Relaxed point defects in Hg2CdSe3 (Cc)

Each is one defect in a periodic cell, named by the atoms that it adds and removes. Nearby atoms may have rearranged, and its site needn't be the most stable one. Unless it was free, the lattice is the bulk crystal's, which may come from another functional.

One Cd vacancy (Cd7Hg16Se24), relaxed in r2SCAN+rVV10:
47
Lattice="6.264 -6.5013 -7.0824 6.264 6.5013 -7.0824 2.4854 26.0051 14.1632" pbc="T T T"
Hg 11.34 3.424 -10.218
Se 9.977 1.118 -9.715
Hg 6.466 3.414 -7.167
Cd 6.335 -1.149 -7.091
Hg 10.185 9.564 -7.063
Cd 10.19 5.452 -6.966
Se 8.858 3.294 -6.118
Se 9.321 7.556 -5.514
Cd 5.013 1.078 -3.489
Hg 8.637 11.756 -3.505
Hg 5.098 5.365 -3.149
Se 7.601 9.441 -2.868
Se 7.628 5.721 -2.788
Se 7.514 14.034 -2.668
Se 11.198 16.26 -2.708
Se 3.65 3.207 -2.619
Se 3.609 -0.989 -2.536
Hg 7.473 9.456 -0.296
Cd 7.564 18.558 -0.188
Hg 3.643 7.531 0.024
Hg 7.657 14.013 0.019
Se 6.472 11.761 0.73
Se 6.485 16.305 0.707
Hg 11.42 20.611 0.704
Se 2.554 5.282 0.877
Se 6.206 7.513 0.949
Se 10.015 18.414 0.888
Se 9.941 22.731 0.905
Se 13.738 24.808 1.066
Hg 6.075 11.959 3.35
Hg 6.02 16.25 3.31
Se 4.403 14.079 3.55
Hg 9.815 18.279 3.549
Cd 10.002 27.082 3.512
Cd 6.249 20.587 3.595
Hg 9.816 22.878 3.583
Hg 2.248 9.866 3.708
Se 8.55 16.139 4.398
Se 4.962 18.407 4.441
Se 8.568 25.026 4.437
Se 8.751 20.579 4.532
Hg 5.126 22.802 6.993
Cd 5.042 18.32 7.087
Hg 8.113 20.57 7.105
Se 3.896 20.57 7.956
Se 7.705 27.11 8.011
Se 7.504 22.843 8.162

One interstitial Ag atom (AgCd8Hg16Se24), relaxed in r2SCAN+rVV10 with the lattice free:
49
Lattice="6.2773 -6.5315 -7.1133 6.2845 6.5245 -7.1005 27.628 0.0014 -14.2044" pbc="T T T"
Cd 35.193 1.058 -24.844
Se 33.88 -1.043 -23.927
Hg 30.126 -3.289 -21.259
Hg 30.11 1.07 -21.324
Se 32.65 -3.273 -20.404
Se 28.849 -1.107 -20.427
Se 32.628 1.022 -20.4
Se 28.891 3.261 -20.41
Se 32.624 5.438 -20.42
Hg 28.963 -1.008 -17.785
Hg 28.731 3.286 -17.75
Cd 25.103 1.07 -17.737
Hg 25.388 -3.214 -17.596
Hg 21.169 -0.851 -17.646
Se 27.81 -3.249 -16.771
Se 23.825 -1.074 -16.838
Se 27.599 1.071 -16.842
Se 20.007 1.253 -16.762
Se 23.916 3.253 -16.817
Hg 20.114 -3.3 -14.228
Cd 16.3 -1.099 -14.181
Cd 23.832 -1.093 -14.186
Hg 20.052 1.048 -14.06
Cd 20.048 5.416 -14.127
Se 18.84 -5.455 -13.278
Se 15.074 -3.277 -13.307
Se 18.802 -1.152 -13.306
Se 15.081 1.068 -13.259
Se 22.594 1.061 -13.269
Se 18.793 3.261 -13.233
Ag 16.398 3.406 -11.524
Hg 15.181 -3.226 -10.673
Hg 11.297 -1.038 -10.674
Hg 18.806 -1.05 -10.643
Cd 14.982 0.952 -10.577
Hg 11.308 3.248 -10.638
Se 9.986 -3.264 -9.901
Se 17.55 1.147 -9.783
Se 13.851 3.256 -9.784
Se 13.773 -1.157 -9.681
Se 10.046 1.091 -9.719
Hg 10.028 -3.307 -7.333
Hg 6.292 -5.448 -7.081
Cd 6.282 -1.124 -7.079
Hg 10.053 1.05 -7.046
Hg 6.242 3.223 -6.967
Se 8.777 -1.127 -6.171
Cd 4.995 1.079 -3.557
Se 3.807 -1.077 -2.612

One interstitial Li atom (Cd12Hg24LiSe36), relaxed in r2SCAN+rVV10 with the lattice free:
73
Lattice="-2.4868 -0.0042 -14.1977 8.7997 -6.515 -14.2044 -17.6063 -0.0036 28.4061" pbc="T T T"
Se 3.817 -5.427 -23.989
Hg 3.832 -5.44 -21.208
Cd 6.323 -5.447 -17.771
Se 1.329 -5.423 -16.862
Hg 1.247 -5.429 -14.215
Hg -2.384 -3.354 -14.2
Se 3.867 -5.456 -13.281
Se 0.093 -3.231 -13.267
Li 6.391 -5.411 -12.414
Cd -3.721 -5.425 -10.633
Cd 3.749 -5.438 -10.603
Hg 0.035 -3.279 -10.59
Hg -3.692 -1.171 -10.584
Se -1.236 -5.438 -9.734
Se -4.99 -3.295 -9.732
Se 2.552 -3.27 -9.734
Se -1.191 -1.07 -9.737
Hg -1.199 -5.445 -7.062
Hg -4.947 -3.301 -7.057
Hg 2.517 -3.288 -7.063
Cd -1.207 -1.094 -7.092
Se -6.23 -5.459 -6.182
Se -2.439 -3.251 -6.198
Se -6.241 -1.112 -6.237
Se 1.301 -5.464 -6.149
Hg -6.243 -1.095 -3.576
Cd -6.239 -5.438 -3.542
Cd 1.3 -5.42 -3.5
Hg -2.472 -3.263 -3.533
Se -3.739 -5.434 -2.667
Se -7.477 -3.273 -2.667
Se -3.729 -1.075 -2.67
Se 0.045 -3.25 -2.646
Hg -11.163 -5.471 -0.08
Hg -3.728 -5.435 -0.015
Hg -7.475 -3.265 -0.016
Cd -3.757 -1.152 -0.047
Cd -11.246 -1.094 0.039
Se -1.224 -5.456 0.923
Se -8.718 -5.448 0.91
Se -4.978 -3.27 0.907
Se -8.745 -1.105 0.906
Se -1.242 -1.083 0.892
Cd -8.762 -5.44 3.551
Hg -5.015 -3.256 3.571
Hg -8.762 -1.073 3.57
Hg -12.482 -3.174 3.655
Se -6.273 -5.431 4.444
Se -9.976 -3.276 4.457
Se -6.257 -1.083 4.477
Se -13.794 -1.046 4.474
Hg -6.249 -5.443 7.107
Hg -9.993 -3.251 7.129
Cd -13.774 -1.085 7.119
Cd -6.264 -1.089 7.119
Se -11.251 -5.448 7.989
Se -7.486 -3.256 8.001
Se -15.035 -3.249 7.969
Se -11.282 -1.099 7.998
Hg -15.035 -3.245 10.632
Hg -7.507 -3.219 10.661
Hg -11.247 -1.078 10.659
Se -8.78 -5.419 11.493
Se -12.512 -3.277 11.504
Se -16.277 -1.079 11.564
Se -8.755 -1.063 11.597
Hg -12.567 -3.203 14.134
Cd -16.28 -1.086 14.2
Se -10.021 -3.291 15.114
Se -13.795 -1.084 15.109
Hg -13.824 -1.096 17.775
Se -16.321 -1.096 22.195
Hg -16.29 -1.085 24.854

One interstitial Mg atom (Cd12Hg24MgSe36), relaxed in r2SCAN+rVV10 with the lattice free:
73
Lattice="-2.4798 -0.0079 -14.2442 8.8396 -6.5362 -14.2638 -17.689 -0.0012 28.5221" pbc="T T T"
Se 3.781 -5.461 -24.015
Hg 3.827 -5.466 -21.334
Hg 2.544 -3.282 -17.801
Se 1.289 -5.465 -16.951
Hg 1.273 -5.453 -14.307
Se 0.042 -3.288 -13.353
Se 3.787 -5.488 -13.333
Cd -3.762 -5.461 -10.697
Cd 3.785 -5.423 -10.688
Hg -0.042 -3.26 -10.687
Hg -3.784 -1.063 -10.665
Se -1.275 -5.442 -9.798
Se -4.97 -3.295 -9.784
Se 2.482 -3.314 -9.781
Se -1.271 -1.091 -9.76
Hg -1.245 -5.465 -7.128
Hg 2.587 -3.336 -7.096
Hg -4.981 -3.233 -7.107
Cd -1.265 -1.094 -7.115
Se -6.231 -5.458 -6.247
Se 1.265 -5.472 -6.219
Se -2.477 -3.267 -6.232
Se -6.292 -1.105 -6.22
Cd -6.289 -5.49 -3.593
Cd 1.263 -5.452 -3.578
Hg -2.51 -3.199 -3.573
Hg -6.242 -1.092 -3.554
Hg 1.227 -1.111 -3.64
Se -3.778 -5.428 -2.763
Se -7.526 -3.302 -2.751
Se 0.013 -3.286 -2.708
Se -3.753 -1.055 -2.601
Hg -3.601 -5.498 -0.165
Hg 0.033 -3.274 -0.063
Hg -7.621 -3.145 -0.146
Cd -11.295 -1.082 -0.007
Cd -3.741 -1.075 0.04
Se -8.709 -5.477 0.938
Se -1.209 -5.456 0.905
Se -5.038 -3.317 0.915
Se -8.816 -1.077 0.928
Se -1.244 -1.123 0.91
Mg -6.229 -5.444 1.794
Cd -8.92 -5.468 3.647
Hg -8.889 -1.102 3.603
Hg -12.612 -3.324 3.659
Hg -4.997 -3.097 3.733
Se -6.313 -5.442 4.387
Se -10.091 -3.289 4.5
Se -13.813 -1.081 4.499
Se -6.357 -1.008 4.49
Cd -13.852 -1.106 7.149
Cd -6.302 -1.068 7.142
Hg -10.157 -3.324 7.178
Hg -6.304 -5.453 7.389
Se -15.084 -3.259 8.048
Se -7.589 -3.237 7.961
Se -11.353 -1.103 8.02
Se -11.354 -5.501 8.098
Hg -7.588 -3.22 10.628
Cd -11.343 -5.427 10.748
Hg -11.315 -1.087 10.678
Se -8.805 -5.429 11.548
Se -12.611 -3.25 11.594
Se -16.411 -1.084 11.554
Se -8.819 -1.069 11.602
Hg -9.054 -5.441 14.169
Hg -12.47 -3.495 14.208
Cd -16.437 -1.199 14.166
Se -10.047 -3.217 15.216
Se -13.909 -1.058 15.161
Hg -13.823 -1.251 17.951
Se -16.428 -1.133 22.215

One interstitial Na atom (Cd12Hg24NaSe36), relaxed in r2SCAN+rVV10 with the lattice free:
73
Lattice="0.0075 -13.0261 -0.0027 11.2738 32.5586 0.01 -8.7757 -32.5571 14.1893" pbc="T T T"
Hg 0.024 -11.984 0.033
Cd 0.007 -7.586 0.026
Hg 3.796 7.54 0.003
Hg 7.532 9.772 0.037
Hg 7.695 14.196 0.035
Se 6.306 11.994 0.813
Se 10.088 18.31 0.777
Se 2.529 1.037 0.926
Se 2.51 5.393 0.88
Se 6.315 7.561 0.89
Se 6.284 16.292 0.86
Se 10.057 22.783 0.88
Se 10.176 27.21 0.917
Se 2.632 -3.265 1.042
Na 0.087 -3.149 2.559
Hg -1.656 -13.784 3.308
Hg 6.228 12.042 3.433
Hg -1.161 -9.754 3.512
Hg 2.537 -7.515 3.537
Cd 6.229 7.563 3.518
Hg 6.286 16.248 3.518
Cd -1.356 -18.652 3.576
Cd 2.501 1.064 3.572
Hg 2.731 -3.061 4.061
Se -2.433 -16.279 4.319
Se 1.316 -9.748 4.415
Se 1.221 -5.346 4.383
Se 1.091 -1.031 4.405
Se 5.036 5.409 4.434
Se -2.571 -20.717 4.486
Se 4.993 1.104 4.459
Se 5.207 9.786 4.527
Se -2.599 -11.787 4.556
Hg -2.433 -16.284 6.972
Cd -2.511 -20.624 7.133
Hg 1.29 -9.745 7.068
Hg 1.214 -5.43 7.058
Cd 1.23 -1.062 7.059
Hg 5.088 1.111 7.142
Cd 5.025 5.403 7.073
Hg -2.485 -12.033 7.28
Hg 5.078 9.74 7.262
Se 3.755 -5.476 7.928
Se 3.752 -1.079 7.895
Se -3.773 -27.221 7.989
Se -3.688 -22.804 8.047
Se -3.696 -18.436 8.001
Se 0.031 -16.255 7.974
Se 0.054 -11.93 8
Se -0.006 -7.601 7.969
Se 3.776 3.264 7.999
Hg 3.747 -1.026 10.545
Hg -0.29 -16.293 10.625
Cd 0.033 -11.926 10.64
Hg 0.055 -7.619 10.625
Cd 3.749 -5.453 10.561
Hg -3.834 -27.106 10.67
Hg -3.713 -22.755 10.719
Cd -3.778 -18.476 10.653
Hg 3.75 3.266 10.668
Se 2.402 -3.264 11.273
Se -5.002 -29.334 11.528
Se -5.066 -24.918 11.53
Se -5.06 -20.614 11.546
Se -1.298 -14.039 11.525
Se -1.285 -18.521 11.555
Se -1.211 -9.779 11.555
Se 2.533 -7.571 11.572
Se 2.501 1.088 11.556
Hg -8.217 -35.928 13.696
Cd -4.992 -33.659 14.188
Hg -5.015 -29.354 14.187
Cd -1.219 -14.124 14.164

One interstitial B atom (BCd12Hg24Se36), relaxed in r2SCAN+rVV10 with the lattice free:
73
Lattice="2.3858 0.0858 14.0534 8.7924 6.3503 -14.0786 -17.7102 0.3837 28.2564" pbc="T T T"
Hg 7.377 5.434 -10.6
Se 4.835 5.407 -6.291
Hg 4.86 5.491 -3.644
Se 3.808 3.18 -2.743
Se 7.379 5.479 -2.665
Hg 3.944 2.855 -0.148
Cd 7.484 5.34 -0.031
Cd 0.15 5.321 0.233
Se 2.66 5.002 1.213
B 2.665 5.082 3.298
Hg -1.219 3.397 3.452
Se 1.555 3.486 4.081
Se 4.596 5.168 4.112
Se -2.639 1.272 4.361
Se -2.428 5.521 4.521
Hg 1.289 3.472 6.805
Cd 4.718 5.427 6.836
Hg -2.556 1.185 7.029
Cd -2.587 5.505 7.184
Se -0.024 1.309 7.787
Se 3.705 3.238 7.884
Se -0.041 5.513 7.924
Se -3.847 3.337 7.983
Cd -0.066 1.192 10.43
Hg 3.627 3.3 10.575
Hg -3.872 3.35 10.65
Hg 0.016 5.448 10.605
Se 2.412 1.07 11.335
Se -1.321 3.304 11.422
Se -5.108 5.545 11.499
Se -5.143 1.192 11.602
Se 2.481 5.465 11.613
Hg 2.404 1.009 13.982
Hg -8.78 3.341 14.147
Hg -1.351 3.345 14.068
Cd -5.08 5.377 14.123
Hg -5.097 0.923 14.282
Se 1.198 3.22 14.891
Se -2.544 1.115 14.978
Se -2.599 5.454 15.048
Se -6.297 3.237 15.085
Cd -2.794 1.105 17.588
Hg -6.464 4.014 17.608
Cd -10.454 1.562 17.724
Hg -2.512 5.248 17.719
Hg -7.111 0.489 18.035
Se -4.041 3.264 18.524
Se -7.802 6.048 18.557
Se -8.287 2.454 18.993
Hg -3.979 3.457 21.204
Hg -11.456 3.62 21.223
Cd -7.754 5.794 21.194
Hg -7.84 1.571 21.54
Se -5.235 1.223 21.99
Se -5.247 5.632 22.018
Se -12.602 1.351 22.071
Se -9.052 3.777 22.303
Cd -5.197 1.274 24.636
Cd -12.657 1.365 24.709
Hg -5.242 5.599 24.68
Hg -9.093 3.641 25.003
Se -10.137 1.269 25.54
Se -6.483 3.419 25.555
Hg -10.001 1.165 28.176
Se -15.153 1.206 29.033
Se -11.293 3.42 28.983
Se -7.729 5.581 29.076
Se -7.557 1.221 29.211
Cd -15.049 1.567 31.63
Hg -11.718 3.36 31.58
Se -12.658 1.158 32.612
Se -9.315 3.804 32.626
Hg -12.73 1.463 35.262

One interstitial H atom (Cd12HHg24Se36), relaxed in r2SCAN+rVV10 with the lattice free:
73
Lattice="-0.0002 -13.0408 0.0012 11.2945 32.6022 0.0007 -8.7953 -32.6036 14.2257" pbc="T T T"
Hg 3.775 7.594 0.004
Hg 7.554 14.113 0.03
Cd 11.274 24.988 0.003
Hg 11.278 29.34 0.016
Se 6.248 11.928 0.833
Se 6.261 16.311 0.83
Se 2.512 -3.255 0.858
Se 2.461 1.052 0.856
Se 2.487 5.416 0.852
Se 6.276 7.581 0.906
Se 10.005 18.467 0.884
Se 10.036 22.826 0.886
Se 10.049 27.146 0.919
Hg -1.258 -14.11 3.548
Hg -1.233 -9.81 3.549
Hg 2.453 -7.598 3.498
Hg 2.435 -3.253 3.502
Cd 2.409 1.082 3.49
Cd 6.231 7.61 3.55
Hg 6.384 11.698 3.466
Hg 6.381 16.558 3.459
Cd -1.279 -18.489 3.555
Se 5.057 1.088 4.006
Se -2.56 -11.952 4.425
Se 1.219 -5.432 4.433
Se -2.492 -20.657 4.469
Se -2.492 -16.312 4.452
Se 1.267 -9.794 4.451
Se 1.247 -1.069 4.464
Se 4.961 5.474 4.471
Se 4.953 9.741 4.458
H 5.017 1.093 5.481
Cd -2.542 -20.675 7.113
Hg -2.518 -16.202 7.117
Hg -2.545 -11.964 7.075
Hg 1.14 -9.823 7.116
Hg 1.26 -5.445 7.094
Cd 1.221 -1.092 7.107
Cd 5.02 5.427 7.116
Hg 5.1 9.705 7.12
Hg 4.98 1.069 7.879
Se -3.811 -27.148 8.04
Se -3.737 -22.822 8.048
Se -3.717 -18.467 8.022
Se -0.005 -16.307 7.986
Se -0.04 -12.006 8.015
Se -0.037 -7.603 7.982
Se 3.756 -5.463 8.015
Se 3.717 -1.187 8.02
Se 3.69 3.313 8.018
Hg -0.04 -16.297 10.647
Hg -0.044 -7.612 10.643
Hg -3.779 -27.172 10.73
Hg -3.798 -22.821 10.738
Cd -3.729 -18.484 10.687
Cd -0.018 -11.958 10.659
Cd 3.742 -5.442 10.659
Hg 3.709 -1.149 10.73
Hg 3.727 3.328 10.726
Se -5.032 -29.376 11.536
Se -1.262 -9.803 11.54
Se 2.485 1.091 11.511
Se -5.067 -25 11.562
Se -5.044 -20.618 11.551
Se -1.261 -18.475 11.58
Se -1.258 -14.11 11.561
Se 2.462 -7.566 11.585
Se 2.468 -3.312 11.573
Cd -5.055 -33.69 14.198
Hg -5.073 -29.382 14.205
Hg -1.261 -22.857 14.2
Cd -1.277 -14.129 14.2
Hg 2.438 -11.966 14.168

One interstitial Zn atom (Cd12Hg24Se36Zn), relaxed in r2SCAN+rVV10 with the lattice free:
73
Lattice="2.4563 -0.0951 14.2842 8.7696 6.609 -14.3462 -17.5338 -0.1994 28.6053" pbc="T T T"
Hg 7.536 5.581 -10.784
Se 4.787 5.113 -6.207
Hg 4.793 5.355 -3.395
Se 3.631 3.113 -2.774
Se 7.384 5.35 -2.662
Hg 3.67 3.195 -0.096
Cd 7.462 5.399 -0.019
Hg 0.009 1.085 0.155
Se 2.567 5.503 0.613
Hg 2.592 5.488 3.248
Zn -1.17 3.305 3.284
Cd 2.509 1.148 3.523
Se -2.45 1.27 4.016
Se 1.214 3.375 4.068
Se -2.333 5.29 4.306
Se 5.034 5.479 4.329
Hg -1.236 2.422 6.166
Hg 1.208 3.422 6.879
Cd 4.844 5.452 6.947
Cd -2.495 5.236 7.006
Se 3.638 3.215 7.848
Se -3.586 2.961 7.911
Se -0.046 5.528 8.008
Hg -2.067 0.073 8.073
Se 0.29 0.819 8.43
Hg 3.556 3.141 10.52
Hg -3.656 3.282 10.51
Hg -0.009 5.322 10.655
Cd 0.023 0.865 11.07
Se -5.01 1.094 11.443
Se -4.977 5.323 11.545
Se 2.507 5.375 11.502
Se -1.217 3.146 11.593
Se 2.552 0.998 11.729
Hg -4.969 1.114 14.085
Cd 2.499 5.369 14.148
Cd -4.984 5.282 14.187
Hg -1.261 3.199 14.262
Se -2.523 1.007 15.096
Se -6.262 3.183 15.141
Se 1.267 3.251 15.135
Se -2.516 5.362 15.121
Cd -2.576 1.069 17.74
Cd -9.99 0.938 17.772
Hg -6.322 3.244 17.823
Hg -2.408 5.276 17.783
Se -7.489 0.998 18.645
Se -11.212 3.133 18.662
Se -3.791 3.193 18.705
Se -7.51 5.421 18.781
Hg -7.564 0.998 21.292
Hg -11.332 2.823 21.279
Hg -3.604 3.041 21.369
Cd -7.424 5.145 21.419
Se -12.59 0.742 22.264
Se -5.072 0.976 22.257
Se -8.861 3.11 22.265
Se -4.949 5.181 22.292
Cd -12.516 0.853 24.916
Cd -5.065 0.918 24.897
Hg -8.833 3.051 24.926
Hg -5.055 5.257 24.954
Se -6.315 3.066 25.804
Se -10.065 0.891 25.872
Hg -10.053 0.934 28.532
Hg -6.287 3.052 28.461
Se -7.538 0.89 29.409
Se -11.348 3.061 29.445
Se -7.562 5.187 29.413
Se -14.982 0.811 29.488
Hg -11.291 3.043 32.106
Se -12.519 0.854 32.984
Hg -12.665 0.772 35.618

One interstitial Ni atom (Cd12Hg24NiSe36, net moment 0.1 μB), relaxed in r2SCAN+rVV10 with the lattice free:
73
Lattice="-0.0161 -12.9669 -0.0063 11.2821 -32.4035 0.0423 -8.7084 32.4132 14.1306" pbc="T T T"
Hg 7.43 -29.129 0.025
Hg 7.622 -24.876 0.183
Se 2.43 -11.891 0.787
Se 9.953 -33.486 0.863
Se 9.957 -29.112 0.893
Se 6.173 -26.971 0.929
Se 6.243 -22.696 0.903
Se 6.228 -18.371 0.887
Se 2.491 -16.187 0.861
Se 2.476 -7.585 0.864
Se 10.101 -37.786 0.986
Cd 2.323 -11.89 3.4
Cd 6.218 -18.357 3.524
Hg 2.439 -16.163 3.522
Hg 2.406 -7.533 3.526
Hg -1.406 -1.134 3.468
Hg -1.413 3.304 3.511
Hg 6.079 -26.945 3.613
Hg 6.018 -22.719 3.555
Cd -1.307 -5.382 3.588
Se 1.124 -9.724 4.334
Se 4.909 -20.475 4.423
Se 4.938 -16.222 4.424
Se 1.187 -5.364 4.444
Se 1.121 -1.06 4.374
Se -2.6 1.083 4.376
Se -2.637 5.469 4.438
Se -2.664 9.697 4.405
Se 4.742 -11.862 4.521
Ni 3.961 -11.671 6.675
Hg -2.105 -2.946 6.944
Cd 5.018 -20.51 7.045
Hg 1.362 -9.955 6.963
Cd 1.304 -0.97 7.008
Hg -2.69 1.132 7.039
Cd -2.29 5.242 7.044
Hg 4.86 -16.028 7.083
Hg 1.353 -5.506 7.098
Hg 6.19 -24.639 7.419
Se 3.795 -13.713 7.815
Se 3.831 -9.761 7.929
Se 0.18 -7.724 7.926
Se -0.125 1.052 7.927
Se -3.854 3.324 7.919
Se -3.768 11.837 7.921
Se 3.84 -18.336 7.985
Se 0.272 -3.192 7.977
Se -2.8 7.59 8.238
Hg 3.761 -13.99 10.462
Cd 3.82 -18.349 10.627
Hg 3.752 -9.745 10.621
Hg 0.076 -7.543 10.573
Cd -0.009 1.106 10.564
Hg -3.694 3.276 10.58
Hg -3.727 11.876 10.6
Hg 0.036 -3.229 10.65
Cd -3.595 7.535 10.801
Se -4.991 9.685 11.419
Se -5.011 18.396 11.434
Se 2.457 -11.882 11.465
Se 2.581 -7.528 11.516
Se 2.591 -3.204 11.455
Se -1.24 -1.056 11.484
Se -1.214 3.269 11.486
Se -4.967 14.066 11.452
Se -1.093 7.559 11.634
Hg 2.466 -11.842 14.13
Hg 2.593 -3.19 14.104
Cd -1.255 -1.083 14.129
Hg -4.951 9.715 14.083
Hg -4.989 14.03 14.112
Cd -4.984 18.375 14.075
Cd 2.555 -7.548 14.155
